Relaxed structures: I-42m Ag2BaGeS4(100) on P63/mmc BaAgP(0001)

2 cells of Ag2BaGeS4(100) on 6 of BaAgP(0001), with [001] along [1-100]; the film is strained by −1.3% and −2.9% in the plane and +2.6% along its normal. The learned potential PET-MAD placed the film on the substrate, for up to three pairs of terminations. DFT then relaxed up to 6 Å on each side of the interface, with the rest of the substrate held and the rest of the film rigid, and the same atoms of each slab alone.

The interface (58 Ag, 44 Ba, 14 Ge, 30 P and 56 S atoms), relaxed in r2SCAN+rVV10:
202
Lattice="0 7.7661 0 -13.4512 0 0 0 0 61.44" pbc="T T F"
Ba -8.97 0.079 6.786
Ba -4.486 0.079 6.786
Ba -0.002 0.079 6.786
Ag -8.97 5.013 8.429
Ag -4.486 5.013 8.429
Ag -0.002 5.013 8.429
P -11.21 6.474 8.479
P -6.726 6.474 8.479
P -2.243 6.474 8.479
Ag -11.209 1.42 8.687
Ag -6.725 1.42 8.687
Ag -2.241 1.42 8.687
P -8.968 2.541 8.828
P -4.484 2.541 8.828
P -0.001 2.541 8.828
Ba -11.211 3.928 10.82
Ba -6.728 3.928 10.82
Ba -2.244 3.928 10.82
Ba -8.97 7.725 10.848
Ba -4.487 7.725 10.848
Ba -0.003 7.725 10.848
P -11.209 1.294 13.053
P -6.726 1.294 13.053
P -2.242 1.294 13.053
Ag -8.967 2.589 13.053
Ag -4.484 2.589 13.053
Ag 0 2.589 13.053
P -8.967 5.177 13.053
P -4.484 5.177 13.053
P 0 5.177 13.053
Ag -11.209 6.472 13.053
Ag -6.726 6.472 13.053
Ag -2.242 6.472 13.053
Ba -8.967 0 15.269
Ba -4.484 0 15.269
Ba 0 0 15.269
Ba -11.209 3.883 15.269
Ba -6.726 3.883 15.269
Ba -2.242 3.883 15.269
Ag -11.209 1.294 17.486
Ag -6.726 1.294 17.486
Ag -2.242 1.294 17.486
P -8.967 2.589 17.486
P -4.484 2.589 17.486
P 0 2.589 17.486
Ag -8.967 5.177 17.486
Ag -4.484 5.177 17.486
Ag 0 5.177 17.486
P -11.209 6.472 17.486
P -6.726 6.472 17.486
P -2.242 6.472 17.486
Ba -8.967 0 19.702
Ba -4.484 0 19.702
Ba 0 0 19.702
Ba -11.209 3.883 19.702
Ba -6.726 3.883 19.702
Ba -2.242 3.883 19.702
P -11.209 1.294 21.918
P -6.726 1.294 21.918
P -2.242 1.294 21.918
Ag -8.967 2.589 21.918
Ag -4.484 2.589 21.918
Ag 0 2.589 21.918
P -8.967 5.177 21.918
P -4.484 5.177 21.918
P 0 5.177 21.918
Ag -11.209 6.472 21.918
Ag -6.726 6.472 21.918
Ag -2.242 6.472 21.918
Ba -11.233 3.837 24.168
Ba -6.727 3.82 24.154
Ba -2.255 3.832 24.206
Ba -8.991 7.754 24.176
Ba -4.473 7.751 24.214
Ba -0.009 0.018 24.251
P -9.009 2.575 26.235
P -6.749 6.354 26.225
P -11.202 6.401 26.252
P -2.276 6.409 26.274
Ag -6.738 1.056 26.44
P -4.496 2.557 26.447
Ag -13.439 5.19 26.436
Ag -8.961 5.166 26.407
Ag -4.561 5.134 26.466
Ag -11.195 1.129 26.587
P -0.02 2.574 26.576
Ag -2.268 1.153 26.654
Ba -6.97 3.337 28.599
Ba -11.138 3.826 28.566
Ba -2.247 4.06 28.575
S -9.383 1.578 30.098
S -0.078 5.553 30.529
S -4.465 2.914 30.721
S -6.86 5.6 30.778
Ba -11.852 0.368 31.743
Ge -12.236 3.977 31.732
Ag -2.448 2.72 32.143
Ge -5.569 4.33 32.078
Ag -8.93 5.453 32.055
Ag -1.963 5.691 32.052
Ba -5.784 0.413 32.198
Ag -8.694 2.485 32.156
S -0.265 2.908 33.173
S -11.048 5.373 33.187
S -4.131 5.598 33.186
S -6.78 3.174 33.542
S -10.264 1.585 34.248
S -0.898 6.857 34.222
S -3.56 1.51 34.261
S -7.71 6.822 34.273
Ag -12.458 1.85 35.37
Ge -2.223 0.28 35.544
Ag -12.268 6.476 35.468
Ge -8.994 0.321 35.562
Ba -9.052 4.212 35.603
Ba -2.214 4.19 35.568
Ag -5.656 6.553 35.617
Ag -5.571 1.905 35.662
S -7.698 1.543 36.874
S -0.973 1.543 36.874
S -10.272 6.85 36.88
S -3.547 6.85 36.88
S -11.06 2.963 37.738
S -4.334 2.963 37.738
S -6.91 5.417 37.731
S -0.184 5.417 37.731
Ba -12.353 0.309 39.052
Ba -5.627 0.309 39.052
Ag -8.985 2.317 39.055
Ag -2.259 2.317 39.055
Ge -12.348 4.193 39.055
Ge -5.622 4.193 39.055
Ag -8.977 6.069 39.056
Ag -2.252 6.069 39.056
S -6.909 2.967 40.375
S -0.184 2.967 40.375
S -11.061 5.426 40.369
S -4.335 5.426 40.369
S -10.273 1.534 41.226
S -3.547 1.534 41.226
S -7.697 6.846 41.233
S -0.971 6.846 41.233
Ge -8.985 0.31 42.55
Ge -2.26 0.31 42.55
Ba -8.99 4.193 42.547
Ba -2.264 4.193 42.547
Ag -12.34 2.186 42.551
Ag -5.615 2.186 42.551
Ag -12.347 6.2 42.55
Ag -5.622 6.2 42.55
S -7.698 1.543 43.864
S -0.973 1.543 43.864
S -10.272 6.85 43.87
S -3.547 6.85 43.87
S -11.06 2.963 44.728
S -4.334 2.963 44.728
S -6.91 5.417 44.721
S -0.184 5.417 44.721
Ba -12.353 0.309 46.042
Ba -5.627 0.309 46.042
Ag -8.985 2.317 46.046
Ag -2.259 2.317 46.046
Ge -12.348 4.193 46.045
Ge -5.622 4.193 46.045
Ag -8.977 6.069 46.046
Ag -2.252 6.069 46.046
S -6.909 2.967 47.365
S -0.184 2.967 47.365
S -11.061 5.426 47.359
S -4.335 5.426 47.359
S -10.273 1.534 48.217
S -3.547 1.534 48.217
S -7.697 6.846 48.224
S -0.971 6.846 48.224
Ge -8.985 0.31 49.546
Ge -2.26 0.31 49.546
Ba -8.988 4.194 49.531
Ba -2.263 4.194 49.531
Ag -12.322 1.863 49.569
Ag -5.597 1.863 49.569
Ag -12.368 6.512 49.569
Ag -5.642 6.512 49.569
S -7.689 1.547 50.844
S -0.964 1.547 50.844
S -10.281 6.843 50.849
S -3.555 6.843 50.849
S -10.999 2.975 51.873
S -4.274 2.975 51.873
S -6.975 5.411 51.875
S -0.249 5.411 51.875
Ba -12.35 0.309 53.002
Ba -5.624 0.309 53.002
Ag -8.852 2.771 53.05
Ag -2.126 2.771 53.05
Ag -9.111 5.6 53.064
Ag -2.386 5.6 53.064
Ge -12.35 4.191 53.223
Ge -5.624 4.191 53.223
S -6.863 2.837 54.454
S -0.138 2.837 54.454
S -11.109 5.548 54.452
S -4.383 5.548 54.452

The strained slab of I-42m Ag2BaGeS4(100) alone (28 Ag, 14 Ba, 14 Ge and 56 S atoms), relaxed in r2SCAN+rVV10:
112
Lattice="0 7.7661 0 -13.4512 0 0 0 0 38.4" pbc="T T F"
S -11.052 2.628 7.287
S -4.328 2.628 7.287
S -6.801 5.328 7.287
S -0.075 5.329 7.286
Ge -12.29 3.978 8.518
Ge -5.564 3.978 8.518
Ba -12.289 0.095 8.73
Ba -5.563 0.094 8.731
Ag -9.069 2.561 8.704
Ag -2.343 2.562 8.701
Ag -8.784 5.393 8.705
Ag -2.057 5.394 8.704
S -6.917 2.754 9.866
S -0.192 2.754 9.864
S -10.936 5.2 9.866
S -4.21 5.2 9.865
S -10.225 1.325 10.903
S -3.499 1.325 10.903
S -7.627 6.629 10.905
S -0.901 6.629 10.905
Ge -8.926 0.095 12.207
Ge -2.2 0.095 12.207
Ag -12.302 1.662 12.191
Ag -5.577 1.667 12.188
Ba -8.928 3.978 12.217
Ba -2.203 3.978 12.217
Ag -12.272 6.289 12.19
Ag -5.548 6.293 12.194
S -7.638 1.326 13.522
S -0.912 1.326 13.522
S -10.212 6.633 13.528
S -3.486 6.633 13.528
S -11 2.747 14.386
S -4.274 2.747 14.386
S -6.85 5.201 14.379
S -0.124 5.201 14.379
Ba -12.292 0.093 15.7
Ba -5.567 0.093 15.7
Ag -8.924 2.101 15.704
Ag -2.199 2.101 15.704
Ge -12.288 3.977 15.703
Ge -5.562 3.977 15.703
Ag -8.917 5.852 15.704
Ag -2.192 5.852 15.704
S -6.849 2.75 17.023
S -0.123 2.75 17.023
S -11.001 5.209 17.017
S -4.275 5.209 17.017
S -10.212 1.317 17.875
S -3.487 1.317 17.875
S -7.637 6.63 17.882
S -0.911 6.63 17.882
Ge -8.925 0.094 19.198
Ge -2.199 0.094 19.198
Ag -12.28 1.969 19.199
Ag -5.554 1.969 19.199
Ba -8.93 3.976 19.196
Ba -2.204 3.976 19.196
Ag -12.287 5.984 19.199
Ag -5.562 5.984 19.199
S -7.638 1.326 20.513
S -0.912 1.326 20.513
S -10.212 6.633 20.518
S -3.486 6.633 20.518
S -11 2.747 21.377
S -4.274 2.747 21.377
S -6.85 5.201 21.37
S -0.124 5.201 21.37
Ba -12.292 0.093 22.691
Ba -5.567 0.093 22.691
Ag -8.924 2.101 22.694
Ag -2.199 2.101 22.694
Ge -12.288 3.977 22.694
Ge -5.562 3.977 22.694
Ag -8.917 5.852 22.695
Ag -2.192 5.852 22.695
S -6.849 2.75 24.014
S -0.123 2.75 24.014
S -11.001 5.209 24.008
S -4.275 5.209 24.008
S -10.212 1.317 24.865
S -3.487 1.317 24.865
S -7.637 6.63 24.872
S -0.911 6.63 24.872
Ge -8.925 0.094 26.195
Ge -2.199 0.094 26.195
Ag -12.262 1.647 26.218
Ag -5.536 1.647 26.218
Ba -8.928 3.978 26.179
Ba -2.202 3.978 26.179
Ag -12.307 6.296 26.217
Ag -5.582 6.296 26.217
S -7.629 1.331 27.493
S -0.903 1.331 27.493
S -10.221 6.626 27.498
S -3.495 6.626 27.498
S -10.939 2.759 28.521
S -4.213 2.759 28.521
S -6.915 5.195 28.523
S -0.189 5.195 28.523
Ba -12.289 0.092 29.651
Ba -5.564 0.092 29.651
Ag -8.791 2.555 29.698
Ag -2.066 2.555 29.698
Ag -9.051 5.384 29.712
Ag -2.325 5.384 29.712
Ge -12.289 3.975 29.871
Ge -5.564 3.975 29.871
S -6.803 2.62 31.103
S -0.077 2.62 31.103
S -11.049 5.332 31.101
S -4.323 5.332 31.101
